Relaxed point defects in CoB (Pnma)

Each is one defect in a periodic cell, named by the atoms that it adds and removes. Nearby atoms may have rearranged, and its site needn't be the most stable one. Unless it was free, the lattice is the bulk crystal's, which may come from another functional.

One interstitial H atom (B32Co32H), relaxed in r2SCAN with the lattice free:
65
Lattice="10.2952 0 0.0056 15.4429 6.0822 0.0084 -5.1434 0 7.7586" pbc="T T T"
Co 6.069 0.761 0.501
Co 11.211 0.761 0.507
B 7.557 2.281 0.492
B 12.721 2.305 0.463
Co 11.215 3.801 0.497
Co 16.363 3.803 0.5
B 17.868 5.298 0.466
B 23 5.322 0.5
Co 3.516 0.761 1.446
Co 8.624 0.761 1.458
B 4.994 2.282 1.462
B 10.115 2.289 1.464
Co 13.789 3.799 1.458
Co 18.937 3.805 1.46
B 15.263 5.315 1.467
B 20.437 5.321 1.47
H 1.955 0.761 1.915
B 5.337 0.761 2.437
Co 6.812 2.287 2.44
Co 11.951 2.312 2.443
B 10.459 3.808 2.434
B 15.607 3.796 2.437
Co 11.96 5.316 2.443
Co 17.099 5.292 2.446
B 10.398 0.761 2.453
B 7.89 0.761 3.405
Co 4.24 2.275 3.398
Co 9.384 2.29 3.401
B 7.898 3.799 3.41
B 13.046 3.804 3.413
Co 14.532 5.314 3.404
Co 19.683 5.329 3.406
B 2.773 0.761 3.458
Co 0.914 0.761 4.37
Co 6.072 0.761 4.38
B 7.561 2.281 4.374
B 12.709 2.284 4.384
Co 11.215 3.805 4.386
Co 16.362 3.799 4.389
B 12.709 5.322 4.377
B 17.857 5.319 4.386
Co 8.649 0.761 5.334
B 4.99 2.281 5.345
B 10.139 2.283 5.344
Co 8.646 3.804 5.339
Co 13.793 3.799 5.342
B 10.138 5.323 5.348
B 15.287 5.32 5.347
Co 3.505 0.761 5.351
B 0.176 0.761 6.31
B 5.326 0.761 6.31
Co 1.666 2.277 6.316
Co 6.816 2.279 6.317
B 10.471 3.803 6.316
B 15.618 3.801 6.319
Co 11.963 5.325 6.32
Co 17.108 5.326 6.324
B -2.391 0.761 7.258
B 2.747 0.761 7.282
Co 4.242 2.279 7.278
Co 9.397 2.28 7.275
B 7.899 3.812 7.276
B 13.046 3.791 7.279
Co 9.39 5.324 7.281
Co 14.545 5.323 7.278
